Relaxed structures: I41/amd Mo2N(100) on F-43m ZnS(110)

3 cells of Mo2N(100) on 5 of ZnS(110), with [011] along [1-11]; the film is strained by +3.5% and −2.5% in the plane and −0.2% along its normal. The learned potential PET-MAD placed the film on the substrate, for up to three pairs of terminations. DFT then relaxed up to 6 Å on each side of the interface, with the rest of the substrate held and the rest of the film rigid, and the same atoms of each slab alone.

The strained slab of I41/amd Mo2N(100) alone (72 Mo and 36 N atoms), relaxed in r2SCAN+rVV10:
108
Lattice="-7.595 5.3705 0 -3.7975 -10.7409 0 0 0 24" pbc="T T F"
N -3.569 -7.384 6.595
N -6.539 -6.216 6.596
N -2.741 -4.426 6.596
N -7.367 -0.223 6.595
N -3.569 1.567 6.595
N -6.538 2.735 6.596
Mo -7.529 -4.408 6.814
Mo -10.174 -3.821 6.814
Mo -3.731 -2.618 6.814
Mo -6.377 -2.031 6.814
Mo -2.579 -0.241 6.814
Mo -7.529 4.543 6.814
Mo -5.527 -8.086 6.866
Mo -8.378 -7.304 6.866
Mo -4.581 -5.513 6.866
Mo -9.325 -0.926 6.866
Mo -5.527 0.865 6.866
Mo -8.378 1.647 6.866
Mo -3.667 -7.218 8.829
Mo -6.441 -6.382 8.828
Mo -2.643 -4.592 8.828
N -7.428 -4.496 8.804
N -10.275 -3.733 8.805
N -3.631 -2.706 8.804
N -6.477 -1.943 8.805
N -2.68 -0.153 8.805
Mo -7.464 -0.057 8.829
Mo -3.667 1.733 8.829
Mo -6.441 2.568 8.828
N -7.428 4.455 8.804
Mo -4.679 -9.789 8.876
Mo -9.226 -5.601 8.875
Mo -5.429 -3.811 8.875
Mo -8.477 -2.628 8.876
Mo -1.631 -2.021 8.876
Mo -4.679 -0.838 8.876
N -3.646 -7.176 10.944
N -6.463 -6.421 10.945
N -2.665 -4.631 10.945
N -7.444 -0.015 10.944
N -3.646 1.775 10.944
N -6.463 2.529 10.945
Mo -5.443 -8.284 10.966
Mo -8.465 -7.104 10.967
Mo -4.667 -5.314 10.966
Mo -7.448 -4.536 10.961
Mo -10.257 -3.692 10.961
Mo -3.651 -2.746 10.961
Mo -6.46 -1.901 10.961
Mo -9.24 -1.123 10.966
Mo -2.662 -0.111 10.961
Mo -5.443 0.667 10.966
Mo -8.465 1.847 10.967
Mo -7.448 4.415 10.961
Mo -3.755 -7.111 13.037
Mo -6.347 -6.487 13.037
Mo -2.55 -4.697 13.037
Mo -7.553 0.05 13.037
Mo -3.755 1.84 13.037
Mo -6.347 2.464 13.037
Mo -4.605 -9.99 13.079
Mo -9.304 -5.398 13.076
N -7.351 -4.635 13.083
N -10.365 -3.599 13.085
Mo -5.507 -3.608 13.076
Mo -8.403 -2.829 13.079
N -3.553 -2.844 13.083
N -6.568 -1.809 13.085
Mo -1.709 -1.818 13.076
Mo -4.605 -1.039 13.079
N -2.77 -0.018 13.085
N -7.351 4.316 13.083
N -3.643 -7.179 15.121
N -6.469 -6.42 15.121
N -2.671 -4.63 15.121
N -7.441 -0.018 15.121
N -3.643 1.772 15.121
N -6.469 2.531 15.121
Mo -5.424 -8.322 15.169
Mo -8.483 -7.066 15.172
Mo -4.685 -5.276 15.172
Mo -7.488 -4.525 15.236
Mo -10.22 -3.705 15.239
Mo -3.691 -2.735 15.236
Mo -6.422 -1.915 15.239
Mo -9.221 -1.162 15.169
Mo -2.625 -0.124 15.239
Mo -5.424 0.628 15.169
Mo -8.483 1.884 15.172
Mo -7.488 4.426 15.236
Mo -3.7 -7.114 17.115
Mo -6.409 -6.484 17.115
Mo -2.611 -4.694 17.115
Mo -7.498 0.047 17.115
Mo -3.7 1.837 17.115
Mo -6.409 2.467 17.115
Mo -4.548 -9.99 17.195
Mo -9.365 -5.402 17.195
Mo -5.567 -3.612 17.195
Mo -8.345 -2.829 17.195
Mo -1.77 -1.822 17.195
Mo -4.548 -1.039 17.195
N -7.382 -4.713 17.468
N -10.331 -3.522 17.472
N -3.584 -2.923 17.468
N -6.533 -1.732 17.472
N -2.736 0.058 17.472
N -7.382 4.237 17.468
